Relaxed structures from a DFT study of these cases:
- a 2-atom Au cluster on graphene
- a single Au adatom on graphene
- a 3-atom Au cluster on graphene
- a 4-atom Au cluster on graphene
- a 5-atom Au cluster on graphene
- a 6-atom Au cluster on graphene

They can include metastable forms and reference structures, such as a clean host or a free molecule. Learned potentials proposed many of the starting structures, and made any amorphous part.

A slab (Au5C50, net moment 0.8 μB), relaxed in r2SCAN+rVV10:
55
Lattice="12.2745 0 0 6.1372 10.63 0 0 0 18.5" pbc="T T F"
C 9.818 7.088 1.942
C 9.819 8.504 1.933
C 12.275 8.506 1.942
C 8.592 9.21 1.941
C 11.047 9.213 1.933
C 11.049 10.629 1.942
C 7.364 0 1.97
C 1.231 0.704 1.987
C 3.684 0.706 1.951
C 6.137 0.707 1.959
C 8.59 0.707 2.002
C 11.044 0.699 2.043
C 1.242 2.115 2.042
C 3.685 2.121 1.987
C 6.137 2.126 1.978
C 8.589 2.125 2.009
C 2.457 2.817 2.042
C 4.913 2.833 2
C 7.363 2.835 1.99
C 9.809 2.837 2.043
C 4.92 4.25 2.043
C 7.366 4.251 1.99
C 9.816 4.253 2
C 12.272 4.27 2.043
C 6.14 4.961 2.009
C 8.593 4.961 1.978
C 11.044 4.966 1.988
C 13.488 4.971 2.043
C 6.139 6.379 2.002
C 8.592 6.379 1.959
C 11.046 6.381 1.952
C 13.498 6.383 1.988
C 15.96 6.388 2.043
C 4.912 7.089 2.009
C 7.365 7.087 1.97
C 12.273 7.089 1.952
C 14.73 7.09 2
C 4.91 8.506 1.99
C 7.366 8.504 1.959
C 14.729 8.504 1.978
C 6.138 9.213 1.978
C 13.501 9.213 1.959
C 15.957 9.211 1.99
C 6.137 10.627 2
C 8.594 10.627 1.951
C 15.955 10.628 2.009
C 11.037 2.12 2.12
C 3.693 4.967 2.12
C 12.28 2.837 2.171
C 14.724 4.249 2.171
Au 11.922 2.628 4.405
Au 2.811 4.457 4.405
Au 13.506 3.539 6.314
Au 11.325 2.275 6.919
Au 3.414 4.799 6.918

A slab (Au5C50, net moment 0.8 μB), relaxed in r2SCAN+rVV10:
55
Lattice="12.2745 0 0 6.1372 10.63 0 0 0 18.5" pbc="T T F"
C 2.455 0 1.933
C 12.275 0.003 1.942
C 1.228 0.708 1.933
C 3.682 0.706 1.941
C 13.5 2.125 1.942
C 8.594 9.214 1.941
C 4.908 0 1.958
C 7.364 0.002 1.989
C 9.82 0 1.978
C 6.136 0.709 1.977
C 8.592 0.707 1.989
C 11.048 0.709 1.96
C 3.68 2.123 1.952
C 6.138 2.123 1.999
C 8.595 2.124 2.007
C 11.047 2.126 1.97
C 2.454 2.831 1.953
C 4.906 2.829 1.988
C 7.368 2.825 2.04
C 9.822 2.833 2.001
C 12.275 2.833 1.959
C 2.452 4.247 1.991
C 4.896 4.241 2.045
C 9.823 4.251 2.007
C 12.275 4.252 1.978
C 3.68 4.942 2.047
C 8.602 4.962 2.04
C 11.048 4.962 1.989
C 13.498 4.959 2.001
C 6.139 6.396 2.046
C 8.595 6.38 1.999
C 11.046 6.378 1.989
C 13.493 6.377 2.041
C 4.924 7.098 2.048
C 7.367 7.092 1.989
C 9.819 7.087 1.976
C 12.272 7.088 2.006
C 4.913 8.51 1.991
C 7.366 8.507 1.953
C 9.819 8.505 1.958
C 12.272 8.505 1.999
C 14.726 8.513 2.041
C 6.139 9.215 1.953
C 11.046 9.213 1.968
C 13.499 9.215 2.007
C 15.956 9.216 2.001
C 7.376 4.246 2.117
C 14.719 7.093 2.116
C 6.133 4.963 2.173
C 3.687 6.375 2.177
Au 6.475 4.763 4.406
Au 15.655 6.552 4.416
Au 4.932 5.65 6.362
Au 7.123 4.382 6.906
Au 15.019 6.916 6.922

A slab (Au5C50, net moment 0.9 μB), relaxed in PBEsol:
55
Lattice="12.294 0 0 6.147 10.6469 0 0 0 18.5294" pbc="T T F"
C 4.918 4.259 1.937
C 3.688 4.968 1.945
C 6.147 4.968 1.945
C 0 0 2.018
C 2.459 0 2.018
C 4.918 0 2.015
C 7.376 0 2.017
C 9.835 0 2.018
C 1.23 0.71 2.016
C 3.688 0.71 2.009
C 6.147 0.71 2.009
C 8.606 0.71 2.016
C 11.065 0.71 2.02
C 1.229 2.129 2.01
C 3.689 2.129 1.988
C 6.147 2.129 1.989
C 8.606 2.129 2.009
C 11.065 2.129 2.021
C 2.458 2.839 1.992
C 4.918 2.84 1.964
C 7.377 2.839 1.991
C 9.835 2.839 2.016
C 12.294 2.839 2.016
C 2.459 4.259 1.975
C 7.376 4.259 1.974
C 9.835 4.258 2.018
C 12.294 4.258 2.018
C 8.605 4.968 2.006
C 11.065 4.969 2.025
C 13.524 4.968 2.005
C 3.688 6.388 1.963
C 6.147 6.388 1.963
C 8.605 6.388 2.015
C 11.065 6.388 2.029
C 13.524 6.388 2.015
C 4.918 7.098 1.97
C 7.375 7.098 1.997
C 9.835 7.098 2.029
C 12.294 7.098 2.029
C 14.754 7.098 1.997
C 4.918 8.518 1.996
C 7.376 8.518 2.009
C 9.835 8.518 2.027
C 12.294 8.518 2.027
C 14.753 8.518 2.009
C 6.147 9.227 2.008
C 8.605 9.227 2.022
C 11.065 9.227 2.027
C 13.524 9.227 2.021
C 15.982 9.227 2.008
Au 6.188 3.315 5.262
Au 3.56 3.361 5.261
Au 7.489 5.6 5.278
Au 14.637 5.691 5.276
Au 4.917 5.721 5.355

A slab (Au5C50, net moment 0.8 μB), relaxed in rev-vdW-DF2:
55
Lattice="12.3195 0 0 6.1598 10.669 0 0 0 18.5679" pbc="T T F"
C 4.928 4.268 1.924
C 3.696 4.979 1.934
C 6.16 4.979 1.934
C 0 0 2.033
C 2.464 0 2.029
C 4.928 0.001 2.025
C 7.391 0 2.029
C 9.856 0 2.032
C 1.232 0.711 2.029
C 3.696 0.712 2.015
C 6.16 0.712 2.015
C 8.623 0.711 2.028
C 11.088 0.711 2.035
C 1.232 2.134 2.017
C 3.697 2.134 1.984
C 6.159 2.134 1.984
C 8.623 2.134 2.016
C 11.087 2.134 2.034
C 2.464 2.845 1.988
C 4.928 2.846 1.954
C 7.392 2.846 1.987
C 9.855 2.845 2.026
C 12.32 2.845 2.026
C 2.465 4.268 1.966
C 7.391 4.268 1.966
C 9.855 4.268 2.024
C 12.32 4.267 2.024
C 8.623 4.978 2.002
C 11.088 4.979 2.033
C 13.552 4.978 2.002
C 3.696 6.401 1.956
C 6.16 6.401 1.956
C 8.623 6.402 2.014
C 11.088 6.402 2.038
C 13.552 6.401 2.014
C 4.928 7.112 1.967
C 7.391 7.113 1.995
C 9.855 7.113 2.035
C 12.32 7.113 2.035
C 14.785 7.113 1.995
C 4.928 8.535 2.005
C 7.391 8.535 2.018
C 9.855 8.535 2.039
C 12.319 8.535 2.039
C 14.784 8.535 2.017
C 6.16 9.246 2.02
C 8.623 9.247 2.034
C 11.088 9.247 2.04
C 13.552 9.246 2.033
C 16.016 9.246 2.02
Au 3.554 3.346 5.309
Au 6.212 3.299 5.31
Au 7.535 5.618 5.336
Au 14.637 5.711 5.335
Au 4.928 5.748 5.376

A slab (Au5C50, net moment 0.6 μB), relaxed in PBEsol:
55
Lattice="12.294 0 0 6.147 10.6469 0 0 0 18.5294" pbc="T T F"
C 4.92 -0.001 1.926
C 3.689 0.707 1.946
C 6.146 0.709 1.946
C 8.606 6.389 1.946
C 11.063 6.391 1.946
C 9.833 7.099 1.926
C 12.292 7.1 1.946
C 7.378 8.518 1.946
C 9.835 8.518 1.914
C 12.294 8.52 1.926
C 8.606 9.225 1.926
C 11.065 9.227 1.914
C 13.522 9.227 1.946
C 8.608 10.645 1.946
C 7.376 0 1.957
C 1.233 0.705 1.998
C 8.603 0.708 1.997
C 3.691 2.124 1.998
C 6.146 2.129 1.971
C 8.602 2.128 2.009
C 4.921 2.838 2.005
C 7.375 2.84 1.985
C 7.378 4.258 1.985
C 9.832 4.26 2.005
C 6.151 4.97 2.009
C 8.607 4.969 1.971
C 11.062 4.974 1.997
C 6.15 6.39 1.998
C 13.52 6.393 1.998
C 4.92 7.101 2.009
C 7.377 7.098 1.957
C 14.754 7.102 2.005
C 4.918 8.519 1.985
C 14.752 8.517 1.971
C 6.148 9.228 1.971
C 15.982 9.226 1.985
C 6.146 10.643 2.005
C 15.98 10.645 2.009
C 11.061 0.7 2.057
C 1.245 2.117 2.076
C 2.462 2.82 2.076
C 9.824 2.841 2.056
C 4.929 4.257 2.057
C 12.291 4.278 2.076
C 13.508 4.981 2.076
C 15.986 6.399 2.057
C 11.052 2.122 2.153
C 12.299 2.842 2.221
C 14.747 4.256 2.221
C 3.701 4.976 2.154
Au 11.941 2.636 4.399
Au 2.814 4.462 4.398
Au 13.525 3.549 6.301
Au 11.354 2.302 6.916
Au 3.403 4.798 6.914

A slab (Au5C50), relaxed in rev-vdW-DF2:
55
Lattice="12.3195 0 0 6.1598 10.669 0 0 0 18.5679" pbc="T T F"
C 4.93 -0.001 1.947
C 9.854 7.114 1.947
C 9.856 8.535 1.938
C 12.319 8.537 1.947
C 8.624 9.244 1.947
C 11.088 9.247 1.938
C 7.391 0 1.974
C 1.235 0.707 1.996
C 3.697 0.709 1.959
C 6.159 0.71 1.964
C 8.621 0.71 2.006
C 11.084 0.702 2.049
C 3.698 2.129 1.996
C 6.159 2.134 1.982
C 8.621 2.133 2.013
C 4.931 2.844 2.006
C 7.39 2.846 1.994
C 9.846 2.847 2.049
C 4.938 4.266 2.049
C 7.393 4.267 1.994
C 9.852 4.269 2.006
C 6.163 4.98 2.013
C 8.624 4.979 1.982
C 11.085 4.984 1.996
C 6.162 6.403 2.006
C 8.624 6.403 1.964
C 11.086 6.404 1.959
C 13.548 6.406 1.996
C 16.019 6.411 2.049
C 4.93 7.115 2.013
C 7.392 7.113 1.974
C 12.318 7.115 1.959
C 14.784 7.116 2.006
C 4.928 8.537 1.994
C 7.393 8.535 1.964
C 14.783 8.535 1.983
C 6.16 9.247 1.982
C 13.55 9.247 1.964
C 16.015 9.245 1.994
C 6.159 10.666 2.006
C 8.625 10.667 1.959
C 16.013 10.667 2.013
C 1.246 2.123 2.058
C 11.076 2.127 2.132
C 2.466 2.827 2.058
C 12.318 4.285 2.059
C 3.707 4.985 2.133
C 13.537 4.989 2.059
C 12.324 2.848 2.197
C 14.779 4.265 2.197
Au 11.96 2.637 4.439
Au 2.826 4.475 4.439
Au 13.554 3.553 6.375
Au 11.349 2.282 6.977
Au 3.44 4.823 6.976

A slab (Au6C50), relaxed in r2SCAN+rVV10:
56
Lattice="12.2745 0 0 6.1372 10.63 0 0 0 18.5" pbc="T T F"
C 2.454 -0.001 1.931
C 4.909 -0.001 1.934
C 3.683 0.709 1.925
C 9.819 8.504 1.948
C 8.593 9.214 1.943
C 11.048 9.213 1.938
C 0 0 1.994
C 7.364 0 1.995
C 9.818 0 2.025
C 1.229 0.71 1.963
C 6.138 0.709 1.968
C 8.593 0.71 2.018
C 11.048 0.709 2.018
C 1.227 2.126 1.985
C 3.681 2.124 1.95
C 6.136 2.125 1.983
C 8.591 2.126 2.023
C 11.046 2.125 2.024
C 2.457 2.835 1.98
C 4.91 2.834 1.978
C 7.365 2.835 2.013
C 9.821 2.835 2.031
C 12.276 2.835 2.016
C 2.454 4.251 2.013
C 4.909 4.251 2.011
C 7.364 4.252 2.023
C 9.818 4.251 2.03
C 12.274 4.251 2.026
C 3.683 4.961 2.022
C 6.138 4.961 2.024
C 8.593 4.962 2.026
C 11.048 4.961 2.027
C 13.503 4.961 2.026
C 3.681 6.378 2.034
C 6.137 6.378 2.025
C 8.591 6.378 2.008
C 11.045 6.377 2.008
C 13.501 6.378 2.025
C 4.911 7.087 2.03
C 7.366 7.088 2.006
C 9.82 7.088 1.988
C 12.275 7.087 2.006
C 14.73 7.088 2.03
C 4.909 8.503 2.025
C 7.365 8.504 1.98
C 12.273 8.504 1.976
C 14.728 8.504 2.023
C 6.138 9.213 2.001
C 13.503 9.214 1.997
C 15.958 9.213 2.027
Au 4.672 2.646 5.205
Au 11.768 8.175 5.194
Au 9.29 8.948 5.242
Au 6.876 9.899 5.158
Au 5.243 0.112 5.258
Au 2.644 1.027 5.265

A slab (Au6C50), relaxed in r2SCAN+rVV10:
56
Lattice="12.2745 0 0 6.1372 10.63 0 0 0 18.5" pbc="T T F"
C 1.23 2.126 1.942
C 11.043 2.126 1.937
C 9.819 2.835 1.946
C 12.276 2.835 1.929
C 12.274 4.253 1.925
C 11.047 4.961 1.948
C 4.91 0 2.019
C 7.363 0 2.015
C 9.816 -0.001 2.004
C 12.274 0.001 2.037
C 1.234 0.712 1.995
C 3.685 0.71 2.004
C 6.138 0.71 2.011
C 8.592 0.71 1.996
C 11.043 0.711 1.988
C 3.683 2.125 1.984
C 6.136 2.126 2.001
C 8.59 2.126 1.977
C 2.458 2.835 1.954
C 4.911 2.836 1.995
C 7.365 2.836 1.991
C 2.454 4.251 1.96
C 4.909 4.252 1.999
C 7.363 4.252 1.997
C 9.818 4.251 1.953
C 3.683 4.961 1.992
C 6.138 4.962 2.011
C 8.593 4.96 1.99
C 13.504 4.962 1.95
C 3.681 6.377 2.012
C 6.136 6.377 2.029
C 8.591 6.376 2.017
C 11.045 6.377 2.002
C 13.502 6.377 1.994
C 4.91 7.086 2.032
C 7.366 7.086 2.036
C 9.819 7.087 2.024
C 12.276 7.088 2.018
C 14.731 7.087 2.015
C 4.908 8.502 2.042
C 7.364 8.502 2.046
C 9.819 8.503 2.036
C 12.274 8.505 2.032
C 14.728 8.503 2.027
C 8.593 9.212 2.036
C 11.048 9.213 2.032
C 13.503 9.214 2.027
C 15.957 9.213 2.029
C 8.594 10.629 2.012
C 6.138 9.21 2.052
Au 12.301 0.568 4.703
Au 12.067 3.182 4.828
Au 11.755 5.763 5.027
Au 12.294 1.638 7.058
Au 12.017 4.421 7.241
Au 12.271 2.909 9.32

A slab (Au6C50), relaxed in r2SCAN+rVV10:
56
Lattice="12.2745 0 0 6.1372 10.63 0 0 0 18.5" pbc="T T F"
C 2.455 4.252 1.938
C 3.682 4.96 1.938
C 13.502 4.961 1.938
C 3.682 6.378 1.938
C 13.502 6.378 1.938
C 14.73 7.086 1.938
C 0 0 2.025
C 2.455 0 2.026
C 4.91 0 2.024
C 7.365 -0.001 2.019
C 9.819 0 2.02
C 1.228 0.709 2.02
C 3.682 0.708 2.019
C 6.138 0.708 2.024
C 8.592 0.709 2.025
C 11.047 0.709 2.025
C 1.228 2.126 1.995
C 3.682 2.126 1.996
C 6.137 2.126 2.019
C 8.592 2.126 2.031
C 11.047 2.126 2.02
C 2.454 2.835 1.971
C 4.91 2.835 1.995
C 7.365 2.835 2.025
C 9.82 2.834 2.026
C 12.275 2.835 1.995
C 4.91 4.253 1.971
C 7.364 4.252 2.02
C 9.819 4.252 2.02
C 12.275 4.252 1.971
C 6.137 4.961 1.995
C 8.592 4.961 2.025
C 11.048 4.96 1.996
C 6.137 6.378 1.995
C 8.592 6.378 2.025
C 11.047 6.379 1.996
C 4.91 7.086 1.971
C 7.364 7.086 2.02
C 9.819 7.087 2.02
C 12.275 7.087 1.971
C 4.91 8.503 1.996
C 7.365 8.504 2.026
C 9.82 8.504 2.026
C 12.275 8.504 1.995
C 14.729 8.503 1.971
C 6.138 9.213 2.02
C 8.592 9.213 2.031
C 11.047 9.212 2.019
C 13.502 9.212 1.995
C 15.956 9.213 1.996
Au 3.952 3.071 5.172
Au 11.739 5.665 5.17
Au 16.23 8.255 5.169
Au 13.935 4.286 5.258
Au 4.05 5.663 5.257
Au 13.938 7.042 5.256

A slab (Au6C50), relaxed in r2SCAN+rVV10:
56
Lattice="12.2745 0 0 6.1372 10.63 0 0 0 18.5" pbc="T T F"
C 8.592 0.709 1.927
C 8.592 2.126 1.912
C 7.365 2.835 1.926
C 9.819 2.834 1.926
C 0 0 2.004
C 2.455 0 2.026
C 4.91 0 2.004
C 7.365 0.001 1.955
C 9.819 0 1.955
C 1.227 0.708 2.018
C 3.683 0.708 2.018
C 6.137 0.709 1.967
C 11.047 0.709 1.967
C 1.227 2.126 2.019
C 3.683 2.126 2.019
C 6.138 2.126 1.955
C 11.046 2.126 1.955
C 2.455 2.834 2.031
C 4.91 2.834 1.997
C 12.274 2.834 1.997
C 2.455 4.252 2.04
C 4.91 4.252 2.014
C 7.365 4.251 1.954
C 9.819 4.251 1.955
C 12.274 4.252 2.014
C 3.682 4.961 2.038
C 6.138 4.961 1.996
C 8.592 4.961 1.967
C 11.046 4.961 1.997
C 13.502 4.961 2.038
C 3.683 6.378 2.039
C 6.138 6.378 2.018
C 8.592 6.378 2.003
C 11.046 6.378 2.018
C 13.502 6.378 2.04
C 4.91 7.087 2.03
C 7.365 7.087 2.017
C 9.819 7.087 2.018
C 12.274 7.087 2.031
C 14.729 7.087 2.038
C 4.91 8.505 2.018
C 7.365 8.504 2.026
C 9.819 8.504 2.026
C 12.274 8.505 2.019
C 14.729 8.505 2.014
C 6.137 9.213 2.018
C 8.592 9.213 2.027
C 11.047 9.213 2.018
C 13.501 9.214 1.997
C 15.957 9.214 1.996
Au 7.207 1.338 5.242
Au 9.963 1.325 5.242
Au 6.004 3.637 5.172
Au 11.19 3.611 5.171
Au 8.597 3.718 5.242
Au 14.711 9.762 5.173

A slab (Au6C50), relaxed in r2SCAN+rVV10:
56
Lattice="12.2745 0 0 6.1372 10.63 0 0 0 18.5" pbc="T T F"
C 4.91 0.002 1.941
C 11.047 6.377 1.945
C 9.82 7.085 1.949
C 12.275 7.084 1.937
C 9.821 8.501 1.944
C 12.276 8.503 1.921
C 11.046 9.214 1.921
C 13.502 9.216 1.948
C 0 0.001 2.048
C 2.455 0.004 2.019
C 7.365 0.002 1.956
C 9.82 0.002 2.026
C 1.227 0.71 2.036
C 3.683 0.711 1.982
C 6.137 0.71 1.951
C 8.592 0.709 1.994
C 11.047 0.709 2.036
C 1.227 2.127 2.024
C 3.683 2.127 1.999
C 6.137 2.126 1.98
C 8.592 2.126 1.997
C 11.047 2.127 2.019
C 2.455 2.835 2.016
C 4.91 2.835 1.996
C 7.365 2.835 1.993
C 9.82 2.835 2.004
C 12.274 2.835 2.015
C 2.455 4.252 2.016
C 4.91 4.252 2.017
C 7.364 4.252 2.005
C 9.82 4.252 1.99
C 12.274 4.252 1.994
C 3.682 4.96 2.025
C 6.137 4.96 2.019
C 8.592 4.96 1.994
C 11.047 4.96 1.975
C 13.501 4.96 1.998
C 3.683 6.377 2.037
C 6.137 6.377 2.036
C 8.592 6.377 1.989
C 13.501 6.376 1.98
C 4.91 7.086 2.049
C 7.364 7.085 2.025
C 14.729 7.084 2.019
C 7.362 8.502 2.042
C 14.729 8.505 2.016
C 8.593 9.212 2.018
C 15.959 9.214 2.041
C 4.91 8.504 2.057
C 6.136 9.213 2.057
Au 11.642 8.816 4.806
Au 9.054 9.197 4.784
Au 14.217 8.372 4.855
Au 12.978 8.45 7.138
Au 10.194 8.918 7.098
Au 11.539 8.568 9.283

A slab (Au6C50), relaxed in r2SCAN+rVV10:
56
Lattice="12.2745 0 0 6.1372 10.63 0 0 0 18.5" pbc="T T F"
C 4.91 4.25 1.932
C 3.683 4.958 1.928
C 6.137 4.959 1.939
C 6.136 6.376 1.942
C 15.955 6.378 1.923
C 4.91 7.089 1.92
C 14.728 7.09 1.949
C 0 0.001 2.012
C 2.455 0.001 2.026
C 4.91 0 2.013
C 7.365 0 1.997
C 9.819 0 1.992
C 1.227 0.709 2.025
C 3.683 0.709 2.012
C 6.137 0.709 2
C 8.592 0.709 1.999
C 11.047 0.709 2.009
C 1.228 2.126 2.025
C 3.683 2.126 1.989
C 6.137 2.126 1.983
C 8.592 2.126 2.008
C 11.047 2.126 2.029
C 2.456 2.833 1.998
C 4.91 2.834 1.966
C 7.365 2.834 1.99
C 9.819 2.834 2.026
C 12.274 2.833 2.038
C 2.458 4.249 1.98
C 7.365 4.252 1.982
C 9.819 4.251 2.037
C 12.272 4.25 2.049
C 8.592 4.959 2.02
C 13.503 4.96 2.031
C 8.594 6.376 2.036
C 11.047 6.378 2.048
C 13.502 6.382 2.004
C 7.364 7.086 2.015
C 9.82 7.087 2.049
C 12.274 7.088 2.026
C 4.91 8.505 1.95
C 7.364 8.507 2.022
C 9.82 8.505 2.041
C 12.274 8.505 2.016
C 14.729 8.505 1.962
C 6.136 9.214 1.993
C 8.592 9.214 2.036
C 11.047 9.213 2.027
C 13.502 9.213 1.993
C 15.957 9.213 1.963
C 11.046 4.96 2.051
Au 14.035 5.378 4.828
Au 4.222 6.27 4.814
Au 6.734 6.994 4.829
Au 15.2 5.691 7.127
Au 5.604 6.568 7.128
Au 4.289 6.049 9.297

A slab (Au6C50), relaxed in PBEsol:
56
Lattice="12.294 0 0 6.147 10.6469 0 0 0 18.5294" pbc="T T F"
C 0 0 2.019
C 2.458 0 2.02
C 4.918 0 2.019
C 7.377 0 2.014
C 9.835 0.001 2.019
C 1.23 0.71 2.014
C 3.688 0.709 2.018
C 6.147 0.71 2.019
C 8.606 0.71 2.02
C 11.065 0.71 2.019
C 1.229 2.129 1.997
C 3.688 2.129 2.007
C 6.148 2.129 2.018
C 8.606 2.13 2.024
C 11.065 2.13 2.014
C 2.458 2.84 1.984
C 4.918 2.84 2.007
C 7.377 2.839 2.02
C 9.835 2.839 2.02
C 12.294 2.839 1.997
C 2.459 4.259 1.959
C 4.918 4.26 1.984
C 7.376 4.259 2.014
C 9.835 4.258 2.019
C 12.295 4.258 1.984
C 3.688 4.968 1.959
C 6.147 4.969 1.997
C 8.605 4.969 2.019
C 11.065 4.968 2.007
C 13.523 4.969 1.959
C 3.688 6.388 1.959
C 6.147 6.388 1.997
C 8.605 6.388 2.019
C 11.065 6.389 2.007
C 13.523 6.388 1.959
C 4.918 7.097 1.984
C 7.376 7.098 2.014
C 9.835 7.098 2.019
C 12.295 7.099 1.984
C 14.753 7.098 1.959
C 4.918 8.517 2.007
C 7.377 8.517 2.02
C 9.835 8.518 2.02
C 12.294 8.518 1.997
C 14.752 8.517 1.984
C 6.147 9.228 2.019
C 8.606 9.227 2.024
C 11.065 9.227 2.014
C 13.523 9.227 1.997
C 15.982 9.228 2.007
Au 3.95 3.091 5.246
Au 11.774 5.675 5.245
Au 16.247 8.254 5.244
Au 13.963 4.303 5.353
Au 4.044 5.673 5.352
Au 13.965 7.045 5.351

A slab (Au6C50), relaxed in rev-vdW-DF2:
56
Lattice="12.3195 0 0 6.1598 10.669 0 0 0 18.5679" pbc="T T F"
C 2.464 4.268 1.948
C 3.696 4.979 1.948
C 13.551 4.979 1.949
C 3.696 6.402 1.948
C 13.552 6.401 1.949
C 14.784 7.113 1.949
C 0 0 2.031
C 2.464 0 2.032
C 4.928 0 2.03
C 7.392 0 2.025
C 9.855 0 2.026
C 1.232 0.712 2.026
C 3.696 0.711 2.026
C 6.16 0.711 2.03
C 8.623 0.711 2.032
C 11.088 0.712 2.031
C 1.232 2.134 2.001
C 3.695 2.134 2.005
C 6.16 2.134 2.026
C 8.624 2.134 2.038
C 11.088 2.134 2.026
C 2.463 2.845 1.98
C 4.928 2.846 2.005
C 7.392 2.845 2.032
C 9.856 2.845 2.032
C 12.32 2.845 2.001
C 4.928 4.268 1.979
C 7.391 4.268 2.025
C 9.855 4.267 2.026
C 12.32 4.267 1.98
C 6.159 4.979 2.001
C 8.623 4.979 2.031
C 11.088 4.978 2.005
C 6.159 6.401 2.001
C 8.623 6.402 2.031
C 11.088 6.402 2.005
C 4.928 7.112 1.98
C 7.391 7.113 2.026
C 9.855 7.113 2.026
C 12.32 7.113 1.98
C 4.928 8.535 2.005
C 7.392 8.535 2.032
C 9.856 8.535 2.032
C 12.32 8.535 2.001
C 14.783 8.535 1.98
C 6.16 9.247 2.026
C 8.624 9.246 2.038
C 11.088 9.246 2.026
C 13.551 9.246 2.001
C 16.015 9.247 2.005
Au 3.977 3.065 5.29
Au 11.761 5.687 5.289
Au 16.3 8.303 5.288
Au 13.982 4.295 5.361
Au 4.072 5.684 5.361
Au 13.984 7.075 5.36

A slab (Au6C50), relaxed in PBEsol:
56
Lattice="12.294 0 0 6.147 10.6469 0 0 0 18.5294" pbc="T T F"
C 6.147 0.712 1.946
C 11.065 6.386 1.941
C 12.295 7.094 1.948
C 12.295 8.516 1.946
C 11.064 9.229 1.946
C 2.459 0.006 2.048
C 4.917 0.004 1.951
C 7.377 0.003 1.96
C 9.836 0.002 2.034
C 1.228 0.713 2.048
C 3.689 0.714 1.991
C 8.607 0.711 1.99
C 11.066 0.711 2.035
C 3.688 2.132 1.991
C 6.147 2.131 1.963
C 8.606 2.13 1.979
C 11.065 2.13 2.005
C 13.523 2.131 2.018
C 2.459 2.84 2.007
C 4.918 2.84 1.98
C 7.376 2.839 1.971
C 9.836 2.84 1.984
C 12.294 2.84 2
C 2.459 4.258 2.007
C 4.918 4.258 2.001
C 7.376 4.258 1.984
C 9.835 4.258 1.968
C 12.294 4.258 1.978
C 3.688 4.967 2.019
C 6.147 4.968 2.005
C 8.605 4.968 1.977
C 11.065 4.968 1.959
C 13.523 4.967 1.991
C 3.689 6.385 2.049
C 6.146 6.387 2.034
C 8.605 6.387 1.986
C 13.522 6.384 1.991
C 7.375 7.095 2.033
C 9.835 7.095 1.955
C 9.836 8.513 1.973
C 13.523 9.232 1.974
C 0 0.001 2.06
C 4.917 7.097 2.061
C 14.752 7.093 2.05
C 4.918 8.517 2.077
C 7.373 8.514 2.071
C 14.753 8.519 2.065
C 6.146 9.228 2.078
C 8.606 9.226 2.068
C 15.986 9.23 2.069
Au 9.078 9.222 4.722
Au 14.228 8.415 4.782
Au 11.658 8.839 4.759
Au 10.226 8.996 7.034
Au 13.002 8.533 7.069
Au 11.578 8.689 9.217

A slab (Au6C50), relaxed in rev-vdW-DF2:
56
Lattice="12.3195 0 0 6.1598 10.669 0 0 0 18.5679" pbc="T T F"
C 12.321 8.534 1.941
C 11.088 9.248 1.942
C 0 0.001 2.048
C 2.464 0.004 2.028
C 4.928 0.002 1.957
C 7.392 0.001 1.968
C 9.856 0.001 2.026
C 1.231 0.713 2.039
C 3.697 0.713 1.994
C 6.16 0.712 1.965
C 8.624 0.712 2.001
C 11.088 0.712 2.037
C 1.232 2.135 2.029
C 3.696 2.135 2.008
C 6.16 2.134 1.991
C 8.624 2.134 2.005
C 11.088 2.134 2.023
C 2.464 2.846 2.022
C 4.928 2.845 2.005
C 7.392 2.845 2.002
C 9.856 2.845 2.011
C 12.319 2.845 2.021
C 2.463 4.268 2.021
C 4.928 4.267 2.021
C 7.392 4.267 2.012
C 9.856 4.268 2
C 12.319 4.268 2.003
C 3.696 4.978 2.028
C 6.16 4.978 2.023
C 8.624 4.979 2.003
C 11.088 4.979 1.987
C 13.551 4.979 2.005
C 3.696 6.4 2.036
C 6.159 6.401 2.036
C 8.624 6.401 1.999
C 11.088 6.4 1.96
C 13.55 6.4 1.99
C 4.927 7.112 2.046
C 7.391 7.111 2.029
C 9.856 7.111 1.965
C 12.32 7.111 1.954
C 14.783 7.11 2.021
C 7.389 8.533 2.046
C 9.857 8.532 1.965
C 14.783 8.536 2.017
C 8.624 9.246 2.032
C 13.552 9.249 1.961
C 16.017 9.248 2.037
C 4.928 8.535 2.051
C 6.159 9.247 2.055
Au 9.068 9.248 4.844
Au 11.675 8.839 4.895
Au 14.262 8.366 5.011
Au 10.182 8.964 7.194
Au 12.965 8.469 7.289
Au 11.487 8.61 9.436
